Relaxed crystal structures

NaLa2Ir (Fm-3m), relaxed in r2SCAN:
{"group": "Fm-3m", "cell": {"a": 7.43}, "sites": [["Na", "4a", 0, 0, 0], ["Ir", "4b", 0.5, 0.5, 0.5], ["La", "8c", 0.25, 0.25, 0.25]]}

NaLa2Ir (P4/mmm), no spin, relaxed in r2SCAN:
{"group": "P4/mmm", "cell": {"a": 3.621, "c": 9.935}, "sites": [["Ir", "1a", 0, 0, 0], ["Na", "1b", 0, 0, 0.5], ["La", "2h", 0.5, 0.5, 0.1678]]}

Na2PtPb4 (P4/mmm), relaxed in r2SCAN:
{"group": "P4/mmm", "cell": {"a": 4.793, "c": 8.231}, "sites": [["Na", "1a", 0, 0, 0], ["Na", "1c", 0.5, 0.5, 0], ["Pt", "1b", 0, 0, 0.5], ["Pb", "4i", 0, 0.5, 0.3002]]}

Na2PtPb3 (Cmcm), relaxed in r2SCAN:
{"group": "Cmcm", "cell": {"a": 4.504, "b": 18.64, "c": 7.915}, "sites": [["Na", "4c", 0, 0.1501, 0.25], ["Na", "4b", 0, 0.5, 0], ["Pt", "4c", 0, 0.7741, 0.25], ["Pb", "8f", 0, 0.3194, 0.0397], ["Pb", "4c", 0, 0.9238, 0.25]]}

Na2PtHgBi2 (I-42d), no spin, relaxed in r2SCAN:
{"group": "I-42d", "cell": {"a": 6.879, "c": 13.413}, "sites": [["Pt", "4a", 0, 0, 0], ["Hg", "4b", 0, 0, 0.5], ["Bi", "8d", 0.2069, 0.25, 0.125], ["Na", "8d", 0.7429, 0.25, 0.125]]}

Na2PtHgBi2 (I-42d), relaxed in r2SCAN:
{"group": "I-42d", "cell": {"a": 6.879, "c": 13.414}, "sites": [["Pt", "4a", 0, 0, 0], ["Hg", "4b", 0, 0, 0.5], ["Bi", "8d", 0.2069, 0.25, 0.125], ["Na", "8d", 0.7429, 0.25, 0.125]]}

Na3Pt2AuPb3 (P-62m), no spin, relaxed in r2SCAN:
{"group": "P-62m", "cell": {"a": 7.48, "c": 4.346}, "sites": [["Na", "3g", 0.5942, 0, 0.5], ["Pb", "3f", 0.2748, 0, 0], ["Pt", "2c", "1/3", "2/3", 0], ["Au", "1b", 0, 0, 0.5]]}

Na2PtHgBi2 (Pmc21), no spin, relaxed in r2SCAN:
{"group": "Pmc2_1", "cell": {"a": 4.819, "b": 8.496, "c": 7.652}, "sites": [["Pt", "2a", 0, 0.8366, 0.19], ["Bi", "2a", 0, 0.8678, 0.8268], ["Na", "2a", 0, 0.4413, 0.0041], ["Hg", "2b", 0.5, 0.6578, 0.8049], ["Bi", "2b", 0.5, 0.6823, 0.2069], ["Na", "2b", 0.5, 0.0571, 1.0256]]}

NaRhTl2 (Cmcm), relaxed in r2SCAN:
{"group": "Cmcm", "cell": {"a": 4.122, "b": 11.219, "c": 7.898}, "sites": [["Na", "4c", 0, 0.4414, 0.25], ["Rh", "4c", 0, 0.7214, 0.25], ["Tl", "8f", 0, 0.1401, 0.0435]]}

NaYAsBr (P4/mmm), relaxed in r2SCAN:
{"group": "P4/mmm", "cell": {"a": 4.129, "c": 29.695}, "sites": [["Y", "1a", 0, 0, 0], ["As", "1c", 0.5, 0.5, 0], ["As", "2g", 0, 0, 0.0979], ["Y", "2h", 0.5, 0.5, 0.0983], ["Y", "2g", 0, 0, 0.1944], ["As", "2h", 0.5, 0.5, 0.1966], ["Br", "2g", 0, 0, 0.2985], ["Na", "2h", 0.5, 0.5, 0.2962], ["Na", "2g", 0, 0, 0.3995], ["Br", "2h", 0.5, 0.5, 0.3988], ["Br", "1b", 0, 0, 0.5], ["Na", "1d", 0.5, 0.5, 0.5]]}

NaScSbBr (P4/mmm), no spin, relaxed in r2SCAN:
{"group": "P4/mmm", "cell": {"a": 4.161, "c": 29.868}, "sites": [["Sc", "1a", 0, 0, 0], ["Sb", "1c", 0.5, 0.5, 0], ["Sb", "2g", 0, 0, 0.0985], ["Sc", "2h", 0.5, 0.5, 0.0985], ["Sc", "2g", 0, 0, 0.196], ["Sb", "2h", 0.5, 0.5, 0.1973], ["Br", "2g", 0, 0, 0.2987], ["Na", "2h", 0.5, 0.5, 0.3009], ["Na", "2g", 0, 0, 0.3997], ["Br", "2h", 0.5, 0.5, 0.4002], ["Br", "1b", 0, 0, 0.5], ["Na", "1d", 0.5, 0.5, 0.5]]}
